Relaxed structures from a DFT study of these cases:
- a 2-atom Sn cluster on bare β-Mo2N(001)
- a single Sn adatom on bare β-Mo2N(001)
- a 3-atom Sn cluster on bare β-Mo2N(001)
- a 4-atom Sn cluster on bare β-Mo2N(001)
- a 5-atom Sn cluster on bare β-Mo2N(001)
- a 6-atom Sn cluster on bare β-Mo2N(001)

They can include metastable forms and reference structures, such as a clean host or a free molecule. Learned potentials proposed many of the starting structures, and made any amorphous part.

A slab (Mo64N32Sn3), relaxed in PBEsol with the first 48 atoms held:
99
Lattice="12.0144 0 0 0 12.0144 0 0 0 24.9" pbc="T T F"
Mo 3.004 0 2
Mo 9.011 0 2
Mo 0 3.004 2
Mo 6.007 3.004 2
Mo 3.004 6.007 2
Mo 9.011 6.007 2
Mo 0 9.011 2
Mo 6.007 9.011 2
N 4.505 1.502 2.11
N 10.513 1.502 2.11
N 1.502 4.505 2.11
N 7.509 4.505 2.11
N 4.505 7.509 2.11
N 10.513 7.509 2.11
N 1.502 10.513 2.11
N 7.509 10.513 2.11
Mo 0 0 2.221
Mo 6.007 0 2.221
Mo 3.004 3.004 2.221
Mo 9.011 3.004 2.221
Mo 0 6.007 2.221
Mo 6.007 6.007 2.221
Mo 3.004 9.011 2.221
Mo 9.011 9.011 2.221
Mo 1.502 1.502 3.975
Mo 7.509 1.502 3.975
Mo 4.505 4.505 3.975
Mo 10.513 4.505 3.975
Mo 1.502 7.509 3.975
Mo 7.509 7.509 3.975
Mo 4.505 10.513 3.975
Mo 10.513 10.513 3.975
N 3.004 0 4.085
N 9.011 0 4.085
N 0 3.004 4.085
N 6.007 3.004 4.085
N 3.004 6.007 4.085
N 9.011 6.007 4.085
N 0 9.011 4.085
N 6.007 9.011 4.085
Mo 4.505 1.502 4.196
Mo 10.513 1.502 4.196
Mo 1.502 4.505 4.196
Mo 7.509 4.505 4.196
Mo 4.505 7.509 4.196
Mo 10.513 7.509 4.196
Mo 1.502 10.513 4.196
Mo 7.509 10.513 4.196
N 1.509 1.497 6.058
N 7.506 1.512 6.053
Mo 8.994 3.021 6.146
N 4.516 4.502 6.053
N 10.502 4.509 6.053
Mo 6.024 5.99 6.144
N 1.494 7.514 6.058
N 7.512 7.499 6.053
N 4.501 10.52 6.058
N 10.517 10.505 6.057
Mo 6.011 0.022 6.154
Mo 3.026 3.007 6.154
Mo 5.984 2.98 6.248
Mo 9.034 6.03 6.248
Mo 11.993 6.004 6.154
Mo 2.995 9.019 6.16
Mo 9.007 8.989 6.154
Mo 0.008 12.006 6.159
Mo 0.008 2.998 6.258
Mo 2.996 6.013 6.258
Mo 0.02 9.03 6.263
Mo 6.002 9.019 6.258
Mo 2.984 11.995 6.263
Mo 9.017 12.007 6.258
Mo 10.512 1.502 7.941
Mo 1.502 4.506 7.934
Mo 4.506 7.509 7.94
Mo 1.502 10.513 7.94
Mo 7.509 10.512 7.934
Mo 1.458 1.504 8.023
Mo 4.516 1.512 7.981
Mo 1.546 7.507 8.023
Mo 10.502 7.499 7.981
Mo 4.508 10.468 8.024
Mo 10.511 10.557 8.023
Mo 7.469 1.473 8.056
Mo 4.476 4.464 8.056
Mo 7.508 4.506 8.077
Mo 10.541 4.545 8.056
Mo 7.55 7.538 8.056
N 9.065 2.95 8.23
N 5.954 6.061 8.227
N 2.94 2.991 8.278
N 0.064 6.019 8.278
N 2.994 9.021 8.338
N 9.023 9.074 8.278
N 0.01 12.005 8.338
N 5.995 11.951 8.278
Sn 5.899 2.894 9.945
Sn 9.121 6.115 9.945
Sn 7.489 4.526 11.483

A slab (Mo64N32Sn3, net moment 0.3 μB), relaxed in r2SCAN+rVV10 with the first 48 atoms held:
99
Lattice="12.0144 0 0 0 12.0144 0 0 0 24.9" pbc="T T F"
Mo 3.004 0 2
Mo 9.011 0 2
Mo 0 3.004 2
Mo 6.007 3.004 2
Mo 3.004 6.007 2
Mo 9.011 6.007 2
Mo 0 9.011 2
Mo 6.007 9.011 2
N 4.505 1.502 2.11
N 10.513 1.502 2.11
N 1.502 4.505 2.11
N 7.509 4.505 2.11
N 4.505 7.509 2.11
N 10.513 7.509 2.11
N 1.502 10.513 2.11
N 7.509 10.513 2.11
Mo 0 0 2.221
Mo 6.007 0 2.221
Mo 3.004 3.004 2.221
Mo 9.011 3.004 2.221
Mo 0 6.007 2.221
Mo 6.007 6.007 2.221
Mo 3.004 9.011 2.221
Mo 9.011 9.011 2.221
Mo 1.502 1.502 3.975
Mo 7.509 1.502 3.975
Mo 4.505 4.505 3.975
Mo 10.513 4.505 3.975
Mo 1.502 7.509 3.975
Mo 7.509 7.509 3.975
Mo 4.505 10.513 3.975
Mo 10.513 10.513 3.975
N 3.004 0 4.085
N 9.011 0 4.085
N 0 3.004 4.085
N 6.007 3.004 4.085
N 3.004 6.007 4.085
N 9.011 6.007 4.085
N 0 9.011 4.085
N 6.007 9.011 4.085
Mo 4.505 1.502 4.196
Mo 10.513 1.502 4.196
Mo 1.502 4.505 4.196
Mo 7.509 4.505 4.196
Mo 4.505 7.509 4.196
Mo 10.513 7.509 4.196
Mo 1.502 10.513 4.196
Mo 7.509 10.513 4.196
Mo 6.01 6.003 5.948
N 1.517 1.504 6.08
N 7.508 1.502 6.066
Mo 9.023 2.991 6.122
N 4.51 4.515 6.068
N 10.51 4.504 6.067
N 1.49 7.51 6.075
N 7.497 7.501 6.069
N 4.501 10.522 6.075
N 10.508 10.495 6.08
Mo 6.015 0.026 6.194
Mo 3.04 3.014 6.2
Mo 11.988 6 6.193
Mo 2.995 9.019 6.18
Mo 9.001 8.974 6.2
Mo 0.017 11.998 6.175
Mo 0.012 3.001 6.295
Mo 5.952 2.953 6.277
Mo 2.991 6.005 6.294
Mo 9.059 6.06 6.277
Mo 0.02 9.026 6.305
Mo 6.007 9.021 6.294
Mo 2.988 11.994 6.305
Mo 9.011 12 6.294
Mo 10.533 1.48 7.946
Mo 4.539 1.515 8.039
Mo 1.485 4.509 7.968
Mo 7.505 4.509 7.987
N 6.006 6.008 7.966
Mo 4.527 7.489 7.977
Mo 10.498 7.475 8.039
Mo 1.505 10.508 7.968
Mo 7.504 10.527 7.967
Mo 1.456 1.493 8.061
Mo 7.457 1.541 8.092
Mo 4.423 4.382 8.103
Mo 10.473 4.557 8.092
Mo 1.556 7.512 8.057
Mo 7.633 7.591 8.103
Mo 4.501 10.459 8.057
Mo 10.52 10.558 8.06
N 9.097 2.916 8.211
N 0.057 6.014 8.347
N 6 11.957 8.347
N 2.909 2.947 8.373
N 2.989 9.024 8.381
N 9.067 9.105 8.373
N 0.024 11.99 8.394
Sn 6.075 3.081 10.058
Sn 8.935 5.939 10.06
Sn 5.871 6.144 10.347

A slab (Mo64N32Sn3), relaxed in RPBE with the first 48 atoms held:
99
Lattice="12.0144 0 0 0 12.0144 0 0 0 24.9" pbc="T T F"
Mo 3.004 0 2
Mo 9.011 0 2
Mo 0 3.004 2
Mo 6.007 3.004 2
Mo 3.004 6.007 2
Mo 9.011 6.007 2
Mo 0 9.011 2
Mo 6.007 9.011 2
N 4.505 1.502 2.11
N 10.513 1.502 2.11
N 1.502 4.505 2.11
N 7.509 4.505 2.11
N 4.505 7.509 2.11
N 10.513 7.509 2.11
N 1.502 10.513 2.11
N 7.509 10.513 2.11
Mo 0 0 2.221
Mo 6.007 0 2.221
Mo 3.004 3.004 2.221
Mo 9.011 3.004 2.221
Mo 0 6.007 2.221
Mo 6.007 6.007 2.221
Mo 3.004 9.011 2.221
Mo 9.011 9.011 2.221
Mo 1.502 1.502 3.975
Mo 7.509 1.502 3.975
Mo 4.505 4.505 3.975
Mo 10.513 4.505 3.975
Mo 1.502 7.509 3.975
Mo 7.509 7.509 3.975
Mo 4.505 10.513 3.975
Mo 10.513 10.513 3.975
N 3.004 0 4.085
N 9.011 0 4.085
N 0 3.004 4.085
N 6.007 3.004 4.085
N 3.004 6.007 4.085
N 9.011 6.007 4.085
N 0 9.011 4.085
N 6.007 9.011 4.085
Mo 4.505 1.502 4.196
Mo 10.513 1.502 4.196
Mo 1.502 4.505 4.196
Mo 7.509 4.505 4.196
Mo 4.505 7.509 4.196
Mo 10.513 7.509 4.196
Mo 1.502 10.513 4.196
Mo 7.509 10.513 4.196
N 1.514 1.505 6.131
N 7.507 1.503 6.123
N 4.505 4.508 6.104
N 10.512 4.508 6.123
Mo 6.011 6.004 6.056
N 1.493 7.511 6.127
N 7.507 7.51 6.104
N 4.504 10.521 6.128
N 10.51 10.5 6.131
Mo 9.019 2.995 6.221
Mo 2.999 9.015 6.249
Mo 0.014 12.001 6.242
Mo 6.015 0.022 6.267
Mo 3.038 3.014 6.268
Mo 5.968 2.966 6.331
Mo 2.995 6.007 6.346
Mo 9.049 6.046 6.33
Mo 11.993 6 6.267
Mo 6.007 9.019 6.346
Mo 9.001 8.977 6.268
Mo 0.016 3.005 6.351
Mo 0.016 9.023 6.355
Mo 2.991 11.999 6.355
Mo 9.009 11.999 6.35
Mo 10.535 1.479 8.045
Mo 1.47 1.494 8.135
Mo 4.537 1.52 8.13
Mo 1.492 4.508 8.065
Mo 7.508 4.507 8.103
N 5.999 6.015 8.09
Mo 1.54 7.514 8.133
Mo 4.519 7.496 8.079
Mo 10.494 7.478 8.13
Mo 1.505 10.51 8.065
Mo 4.5 10.474 8.133
Mo 7.507 10.523 8.065
Mo 10.521 10.544 8.135
Mo 7.466 1.538 8.172
Mo 4.459 4.411 8.175
Mo 10.476 4.549 8.172
Mo 7.604 7.556 8.175
N 9.095 2.92 8.35
N 2.933 2.966 8.472
N 0.05 6.01 8.456
N 2.988 9.027 8.486
N 9.048 9.082 8.471
N 0.023 11.992 8.5
N 6.004 11.964 8.456
Sn 6.072 3.07 10.256
Sn 8.945 5.943 10.256
Sn 5.853 6.162 10.579

A slab (Mo64N32Sn4), relaxed in PBEsol with the first 48 atoms held:
100
Lattice="12.0144 0 0 0 12.0144 0 0 0 24.9" pbc="T T F"
Mo 3.004 0 2
Mo 9.011 0 2
Mo 0 3.004 2
Mo 6.007 3.004 2
Mo 3.004 6.007 2
Mo 9.011 6.007 2
Mo 0 9.011 2
Mo 6.007 9.011 2
N 4.505 1.502 2.11
N 10.513 1.502 2.11
N 1.502 4.505 2.11
N 7.509 4.505 2.11
N 4.505 7.509 2.11
N 10.513 7.509 2.11
N 1.502 10.513 2.11
N 7.509 10.513 2.11
Mo 0 0 2.221
Mo 6.007 0 2.221
Mo 3.004 3.004 2.221
Mo 9.011 3.004 2.221
Mo 0 6.007 2.221
Mo 6.007 6.007 2.221
Mo 3.004 9.011 2.221
Mo 9.011 9.011 2.221
Mo 1.502 1.502 3.975
Mo 7.509 1.502 3.975
Mo 4.505 4.505 3.975
Mo 10.513 4.505 3.975
Mo 1.502 7.509 3.975
Mo 7.509 7.509 3.975
Mo 4.505 10.513 3.975
Mo 10.513 10.513 3.975
N 3.004 0 4.085
N 9.011 0 4.085
N 0 3.004 4.085
N 6.007 3.004 4.085
N 3.004 6.007 4.085
N 9.011 6.007 4.085
N 0 9.011 4.085
N 6.007 9.011 4.085
Mo 4.505 1.502 4.196
Mo 10.513 1.502 4.196
Mo 1.502 4.505 4.196
Mo 7.509 4.505 4.196
Mo 4.505 7.509 4.196
Mo 10.513 7.509 4.196
Mo 1.502 10.513 4.196
Mo 7.509 10.513 4.196
N 4.508 4.513 6.048
Mo 6.009 6.016 5.957
N 7.509 7.506 6.049
Mo 12.005 0.007 6.148
N 1.502 1.51 6.056
N 7.511 1.499 6.056
N 10.514 4.501 6.055
N 1.5 7.509 6.058
Mo 2.992 9.028 6.139
N 4.511 10.512 6.051
N 10.503 10.507 6.055
Mo 3.011 3.03 6.159
Mo 5.997 2.984 6.244
Mo 9.008 2.983 6.156
Mo 0.013 6.012 6.168
Mo 2.953 5.97 6.236
Mo 8.982 8.992 6.175
Mo 6.053 9.052 6.247
Mo 6.012 12.012 6.15
Mo 9.032 0.01 6.259
Mo 11.996 2.994 6.267
Mo 9.051 6.036 6.255
Mo 12.002 9.009 6.266
Mo 2.988 12.008 6.254
Mo 10.528 1.498 7.944
Mo 1.477 10.538 7.933
Mo 1.486 1.457 8.021
Mo 4.551 1.52 7.993
Mo 1.518 4.549 8.005
Mo 7.457 4.501 7.963
Mo 10.488 4.522 8.021
N 6.008 6.007 7.961
Mo 4.521 7.492 7.964
Mo 10.524 7.506 7.955
Mo 7.475 10.496 8.008
Mo 10.528 10.527 8.021
Mo 7.513 1.579 8.059
Mo 4.406 4.393 8.075
Mo 1.541 7.479 8.064
Mo 7.572 7.6 8.078
Mo 4.502 10.456 8.053
N 6.015 0 8.246
N 2.916 9.083 8.237
N 11.992 0.003 8.345
N 2.915 2.927 8.281
N 9.081 2.993 8.293
N 11.971 6.021 8.305
N 9.092 9.042 8.325
Sn 6.019 2.996 10.009
Sn 3.072 6.042 10.001
Sn 5.971 9.012 9.983
Sn 6.142 6.01 10.508

A slab (Mo64N32Sn4), relaxed in PBEsol with the first 48 atoms held:
100
Lattice="12.0144 0 0 0 12.0144 0 0 0 24.9" pbc="T T F"
Mo 3.004 0 2
Mo 9.011 0 2
Mo 0 3.004 2
Mo 6.007 3.004 2
Mo 3.004 6.007 2
Mo 9.011 6.007 2
Mo 0 9.011 2
Mo 6.007 9.011 2
N 4.505 1.502 2.11
N 10.513 1.502 2.11
N 1.502 4.505 2.11
N 7.509 4.505 2.11
N 4.505 7.509 2.11
N 10.513 7.509 2.11
N 1.502 10.513 2.11
N 7.509 10.513 2.11
Mo 0 0 2.221
Mo 6.007 0 2.221
Mo 3.004 3.004 2.221
Mo 9.011 3.004 2.221
Mo 0 6.007 2.221
Mo 6.007 6.007 2.221
Mo 3.004 9.011 2.221
Mo 9.011 9.011 2.221
Mo 1.502 1.502 3.975
Mo 7.509 1.502 3.975
Mo 4.505 4.505 3.975
Mo 10.513 4.505 3.975
Mo 1.502 7.509 3.975
Mo 7.509 7.509 3.975
Mo 4.505 10.513 3.975
Mo 10.513 10.513 3.975
N 3.004 0 4.085
N 9.011 0 4.085
N 0 3.004 4.085
N 6.007 3.004 4.085
N 3.004 6.007 4.085
N 9.011 6.007 4.085
N 0 9.011 4.085
N 6.007 9.011 4.085
Mo 4.505 1.502 4.196
Mo 10.513 1.502 4.196
Mo 1.502 4.505 4.196
Mo 7.509 4.505 4.196
Mo 4.505 7.509 4.196
Mo 10.513 7.509 4.196
Mo 1.502 10.513 4.196
Mo 7.509 10.513 4.196
Mo 6.022 5.992 6.049
N 1.49 7.516 6.05
N 4.499 10.525 6.05
N 1.513 1.503 6.06
N 7.503 1.515 6.056
N 4.511 4.51 6.052
N 10.499 4.511 6.056
N 7.504 7.503 6.052
Mo 2.982 9.032 6.146
N 10.511 10.502 6.06
Mo 6.015 0.023 6.155
Mo 3.037 3.012 6.172
Mo 9.004 3.011 6.16
Mo 11.991 6 6.155
Mo 9.002 8.977 6.172
Mo 0.013 12.002 6.152
Mo 0.015 3.003 6.257
Mo 5.977 2.977 6.25
Mo 2.982 5.998 6.25
Mo 9.037 6.037 6.25
Mo 0.022 9.032 6.263
Mo 6.016 9.032 6.25
Mo 2.982 11.992 6.263
Mo 9.011 11.999 6.256
Mo 10.525 1.49 7.939
Mo 1.492 4.504 7.938
Mo 1.503 10.511 7.949
Mo 7.51 10.522 7.939
Mo 1.454 1.495 8.025
Mo 4.527 1.507 7.997
Mo 1.543 7.505 8.013
Mo 4.497 7.518 7.954
Mo 10.508 7.488 7.997
Mo 4.51 10.471 8.014
Mo 10.52 10.56 8.024
Mo 7.471 1.494 8.059
Mo 4.416 4.41 8.074
Mo 7.527 4.488 8.069
Mo 10.521 4.543 8.059
N 6.019 5.996 8.063
Mo 7.604 7.598 8.074
N 9.091 2.923 8.253
N 2.915 2.956 8.31
N 0.064 6.013 8.276
N 2.982 9.032 8.312
N 9.058 9.1 8.309
N 0.014 12.001 8.34
N 6.001 11.951 8.277
Sn 5.928 2.909 9.959
Sn 9.106 6.088 9.959
Sn 5.499 6.515 10.288
Sn 7.311 4.703 11.644

A slab (Mo64N32Sn4, net moment 0.7 μB), relaxed in r2SCAN+rVV10 with the first 48 atoms held:
100
Lattice="12.0144 0 0 0 12.0144 0 0 0 24.9" pbc="T T F"
Mo 3.004 0 2
Mo 9.011 0 2
Mo 0 3.004 2
Mo 6.007 3.004 2
Mo 3.004 6.007 2
Mo 9.011 6.007 2
Mo 0 9.011 2
Mo 6.007 9.011 2
N 4.505 1.502 2.11
N 10.513 1.502 2.11
N 1.502 4.505 2.11
N 7.509 4.505 2.11
N 4.505 7.509 2.11
N 10.513 7.509 2.11
N 1.502 10.513 2.11
N 7.509 10.513 2.11
Mo 0 0 2.221
Mo 6.007 0 2.221
Mo 3.004 3.004 2.221
Mo 9.011 3.004 2.221
Mo 0 6.007 2.221
Mo 6.007 6.007 2.221
Mo 3.004 9.011 2.221
Mo 9.011 9.011 2.221
Mo 1.502 1.502 3.975
Mo 7.509 1.502 3.975
Mo 4.505 4.505 3.975
Mo 10.513 4.505 3.975
Mo 1.502 7.509 3.975
Mo 7.509 7.509 3.975
Mo 4.505 10.513 3.975
Mo 10.513 10.513 3.975
N 3.004 0 4.085
N 9.011 0 4.085
N 0 3.004 4.085
N 6.007 3.004 4.085
N 3.004 6.007 4.085
N 9.011 6.007 4.085
N 0 9.011 4.085
N 6.007 9.011 4.085
Mo 4.505 1.502 4.196
Mo 10.513 1.502 4.196
Mo 1.502 4.505 4.196
Mo 7.509 4.505 4.196
Mo 4.505 7.509 4.196
Mo 10.513 7.509 4.196
Mo 1.502 10.513 4.196
Mo 7.509 10.513 4.196
Mo 6.01 6.015 5.912
N 1.505 1.514 6.072
N 7.508 1.494 6.071
N 4.516 4.522 6.074
N 10.511 4.497 6.07
N 1.499 7.511 6.075
N 7.502 7.498 6.074
Mo 2.993 9.032 6.149
N 4.508 10.511 6.063
N 10.499 10.503 6.072
Mo 12.003 0.011 6.167
Mo 3.014 3.035 6.183
Mo 9.006 2.977 6.174
Mo 0.014 6.015 6.19
Mo 8.979 8.99 6.196
Mo 6.01 12.011 6.154
Mo 9.034 0.011 6.292
Mo 5.992 2.982 6.276
Mo 11.992 2.992 6.299
Mo 2.94 5.957 6.268
Mo 9.058 6.042 6.286
Mo 11.999 9.008 6.297
Mo 6.064 9.061 6.277
Mo 2.985 12.007 6.284
N 5.998 6.008 7.935
Mo 1.474 10.535 7.949
Mo 4.559 1.516 8.018
Mo 10.526 1.498 7.962
Mo 7.44 4.521 7.983
Mo 10.482 4.527 8.049
Mo 1.52 4.552 8.033
Mo 4.535 7.476 7.981
Mo 10.529 7.507 7.978
Mo 7.465 10.498 8.033
Mo 1.482 1.441 8.05
Mo 7.522 1.608 8.088
Mo 4.381 4.368 8.112
Mo 1.549 7.46 8.096
Mo 7.586 7.617 8.117
Mo 4.502 10.438 8.079
Mo 10.531 10.529 8.051
N 6.019 0.002 8.261
N 2.894 2.905 8.327
N 9.09 3 8.334
N 2.903 9.085 8.258
N 11.986 0 8.397
N 11.97 6.016 8.351
N 9.107 9.053 8.374
Sn 5.951 8.993 10.037
Sn 6.024 3.013 10.059
Sn 3.12 6.06 10.053
Sn 6.234 6.006 10.54

A slab (Mo64N32Sn4), relaxed in RPBE with the first 48 atoms held:
100
Lattice="12.0144 0 0 0 12.0144 0 0 0 24.9" pbc="T T F"
Mo 3.004 0 2
Mo 9.011 0 2
Mo 0 3.004 2
Mo 6.007 3.004 2
Mo 3.004 6.007 2
Mo 9.011 6.007 2
Mo 0 9.011 2
Mo 6.007 9.011 2
N 4.505 1.502 2.11
N 10.513 1.502 2.11
N 1.502 4.505 2.11
N 7.509 4.505 2.11
N 4.505 7.509 2.11
N 10.513 7.509 2.11
N 1.502 10.513 2.11
N 7.509 10.513 2.11
Mo 0 0 2.221
Mo 6.007 0 2.221
Mo 3.004 3.004 2.221
Mo 9.011 3.004 2.221
Mo 0 6.007 2.221
Mo 6.007 6.007 2.221
Mo 3.004 9.011 2.221
Mo 9.011 9.011 2.221
Mo 1.502 1.502 3.975
Mo 7.509 1.502 3.975
Mo 4.505 4.505 3.975
Mo 10.513 4.505 3.975
Mo 1.502 7.509 3.975
Mo 7.509 7.509 3.975
Mo 4.505 10.513 3.975
Mo 10.513 10.513 3.975
N 3.004 0 4.085
N 9.011 0 4.085
N 0 3.004 4.085
N 6.007 3.004 4.085
N 3.004 6.007 4.085
N 9.011 6.007 4.085
N 0 9.011 4.085
N 6.007 9.011 4.085
Mo 4.505 1.502 4.196
Mo 10.513 1.502 4.196
Mo 1.502 4.505 4.196
Mo 7.509 4.505 4.196
Mo 4.505 7.509 4.196
Mo 10.513 7.509 4.196
Mo 1.502 10.513 4.196
Mo 7.509 10.513 4.196
Mo 6.007 6.015 6.042
N 1.504 1.51 6.122
N 7.508 1.5 6.126
N 4.506 4.511 6.103
N 10.514 4.502 6.12
N 1.502 7.511 6.13
N 7.51 7.506 6.107
N 4.511 10.512 6.118
N 10.502 10.505 6.121
Mo 12.006 0.006 6.234
Mo 9.001 2.987 6.246
Mo 3 9.022 6.238
Mo 6.01 12.013 6.249
Mo 9.03 0.008 6.341
Mo 3.017 3.033 6.253
Mo 5.998 2.988 6.327
Mo 11.995 2.991 6.348
Mo 0.014 6.015 6.262
Mo 2.958 5.974 6.317
Mo 9.048 6.031 6.336
Mo 6.045 9.047 6.33
Mo 8.978 8.989 6.264
Mo 2.988 12.008 6.336
Mo 12.001 9.008 6.351
Mo 1.48 10.536 8.048
Mo 1.484 1.457 8.124
Mo 4.546 1.525 8.115
Mo 10.523 1.497 8.058
Mo 1.526 4.547 8.124
Mo 7.456 4.499 8.09
Mo 10.491 4.521 8.123
N 6.006 6.004 8.074
Mo 4.52 7.492 8.107
Mo 10.524 7.509 8.07
Mo 7.479 10.491 8.126
Mo 10.527 10.53 8.124
Mo 7.505 1.577 8.166
Mo 4.419 4.41 8.185
Mo 1.546 7.467 8.173
Mo 7.555 7.594 8.187
Mo 4.512 10.457 8.16
N 2.918 2.931 8.427
N 9.082 2.994 8.442
N 2.918 9.082 8.386
N 6.016 12.013 8.396
N 11.992 0.003 8.501
N 11.971 6.016 8.457
N 9.088 9.04 8.472
Sn 5.97 9.028 10.234
Sn 6.011 2.986 10.251
Sn 3.086 6.038 10.256
Sn 6.231 6.015 10.759

A slab (Mo64N32Sn4, net moment 0.1 μB), relaxed in r2SCAN+rVV10 with the first 48 atoms held:
100
Lattice="12.0144 0 0 0 12.0144 0 0 0 24.9" pbc="T T F"
Mo 3.004 0 2
Mo 9.011 0 2
Mo 0 3.004 2
Mo 6.007 3.004 2
Mo 3.004 6.007 2
Mo 9.011 6.007 2
Mo 0 9.011 2
Mo 6.007 9.011 2
N 4.505 1.502 2.11
N 10.513 1.502 2.11
N 1.502 4.505 2.11
N 7.509 4.505 2.11
N 4.505 7.509 2.11
N 10.513 7.509 2.11
N 1.502 10.513 2.11
N 7.509 10.513 2.11
Mo 0 0 2.221
Mo 6.007 0 2.221
Mo 3.004 3.004 2.221
Mo 9.011 3.004 2.221
Mo 0 6.007 2.221
Mo 6.007 6.007 2.221
Mo 3.004 9.011 2.221
Mo 9.011 9.011 2.221
Mo 1.502 1.502 3.975
Mo 7.509 1.502 3.975
Mo 4.505 4.505 3.975
Mo 10.513 4.505 3.975
Mo 1.502 7.509 3.975
Mo 7.509 7.509 3.975
Mo 4.505 10.513 3.975
Mo 10.513 10.513 3.975
N 3.004 0 4.085
N 9.011 0 4.085
N 0 3.004 4.085
N 6.007 3.004 4.085
N 3.004 6.007 4.085
N 9.011 6.007 4.085
N 0 9.011 4.085
N 6.007 9.011 4.085
Mo 4.505 1.502 4.196
Mo 10.513 1.502 4.196
Mo 1.502 4.505 4.196
Mo 7.509 4.505 4.196
Mo 4.505 7.509 4.196
Mo 10.513 7.509 4.196
Mo 1.502 10.513 4.196
Mo 7.509 10.513 4.196
Mo 6.021 5.992 6.031
N 1.517 1.504 6.078
N 7.506 1.514 6.069
N 4.515 4.515 6.07
N 10.498 4.505 6.069
N 1.485 7.512 6.064
N 7.497 7.496 6.071
N 4.498 10.526 6.064
N 10.508 10.495 6.078
Mo 6.017 0.029 6.176
Mo 3.046 3.012 6.195
Mo 9.004 3.01 6.167
Mo 11.985 5.997 6.175
Mo 2.978 9.035 6.162
Mo 9.003 8.968 6.194
Mo 0.018 11.997 6.171
Mo 0.014 3.001 6.286
Mo 5.964 2.965 6.283
Mo 2.979 5.995 6.282
Mo 9.047 6.048 6.283
Mo 0.026 9.035 6.298
Mo 6.016 9.031 6.282
Mo 2.977 11.986 6.299
Mo 9.012 11.999 6.285
Mo 4.53 1.507 8.027
Mo 10.518 1.494 7.955
Mo 1.492 4.503 7.959
Mo 1.559 7.501 8.041
Mo 4.507 7.509 7.971
Mo 10.507 7.485 8.027
Mo 1.505 10.508 7.971
Mo 4.513 10.455 8.041
Mo 7.51 10.523 7.958
Mo 1.439 1.494 8.056
Mo 7.449 1.488 8.091
Mo 4.404 4.384 8.109
Mo 7.525 4.488 8.091
Mo 10.525 4.565 8.091
N 6.023 5.99 8.061
Mo 7.63 7.613 8.109
Mo 10.519 10.576 8.055
N 9.093 2.92 8.268
N 0.075 6.022 8.317
N 5.992 11.939 8.318
N 2.897 2.94 8.356
N 2.984 9.03 8.356
N 9.074 9.117 8.355
N 0.013 12.001 8.39
Sn 5.934 2.911 10.015
Sn 9.103 6.081 10.014
Sn 5.5 6.517 10.31
Sn 7.292 4.725 11.711

A slab (Mo64N32Sn4), relaxed in RPBE with the first 48 atoms held:
100
Lattice="12.0144 0 0 0 12.0144 0 0 0 24.9" pbc="T T F"
Mo 3.004 0 2
Mo 9.011 0 2
Mo 0 3.004 2
Mo 6.007 3.004 2
Mo 3.004 6.007 2
Mo 9.011 6.007 2
Mo 0 9.011 2
Mo 6.007 9.011 2
N 4.505 1.502 2.11
N 10.513 1.502 2.11
N 1.502 4.505 2.11
N 7.509 4.505 2.11
N 4.505 7.509 2.11
N 10.513 7.509 2.11
N 1.502 10.513 2.11
N 7.509 10.513 2.11
Mo 0 0 2.221
Mo 6.007 0 2.221
Mo 3.004 3.004 2.221
Mo 9.011 3.004 2.221
Mo 0 6.007 2.221
Mo 6.007 6.007 2.221
Mo 3.004 9.011 2.221
Mo 9.011 9.011 2.221
Mo 1.502 1.502 3.975
Mo 7.509 1.502 3.975
Mo 4.505 4.505 3.975
Mo 10.513 4.505 3.975
Mo 1.502 7.509 3.975
Mo 7.509 7.509 3.975
Mo 4.505 10.513 3.975
Mo 10.513 10.513 3.975
N 3.004 0 4.085
N 9.011 0 4.085
N 0 3.004 4.085
N 6.007 3.004 4.085
N 3.004 6.007 4.085
N 9.011 6.007 4.085
N 0 9.011 4.085
N 6.007 9.011 4.085
Mo 4.505 1.502 4.196
Mo 10.513 1.502 4.196
Mo 1.502 4.505 4.196
Mo 7.509 4.505 4.196
Mo 4.505 7.509 4.196
Mo 10.513 7.509 4.196
Mo 1.502 10.513 4.196
Mo 7.509 10.513 4.196
N 1.514 1.505 6.128
N 7.505 1.514 6.127
N 4.511 4.51 6.11
N 10.5 4.509 6.126
N 1.49 7.513 6.117
N 7.504 7.503 6.11
N 4.502 10.524 6.117
N 10.509 10.501 6.128
Mo 6.021 5.993 6.155
Mo 2.991 9.024 6.237
Mo 0.012 12.002 6.239
Mo 6.015 0.026 6.252
Mo 0.016 3.005 6.344
Mo 3.042 3.013 6.263
Mo 5.979 2.978 6.334
Mo 9.002 3.012 6.262
Mo 2.988 6.003 6.336
Mo 9.036 6.035 6.334
Mo 11.988 6 6.251
Mo 0.021 9.032 6.346
Mo 6.011 9.026 6.336
Mo 9.001 8.972 6.263
Mo 2.982 11.993 6.347
Mo 9.009 11.998 6.343
Mo 1.455 1.493 8.13
Mo 4.528 1.514 8.122
Mo 10.525 1.489 8.056
Mo 1.496 4.504 8.052
Mo 1.538 7.507 8.118
Mo 4.5 7.514 8.092
Mo 10.5 7.486 8.123
Mo 1.505 10.51 8.063
Mo 4.508 10.475 8.118
Mo 7.51 10.519 8.053
Mo 10.523 10.559 8.13
Mo 7.459 1.505 8.172
Mo 4.439 4.414 8.182
Mo 7.533 4.479 8.201
Mo 10.51 4.556 8.172
N 6.019 5.99 8.197
Mo 7.6 7.576 8.182
N 9.093 2.921 8.407
N 0.066 6.014 8.43
N 5.999 11.949 8.431
N 2.917 2.958 8.454
N 2.982 9.031 8.466
N 9.055 9.098 8.453
N 0.015 12 8.495
Sn 5.905 2.909 10.202
Sn 9.105 6.109 10.201
Sn 5.493 6.526 10.528
Sn 7.327 4.692 11.992
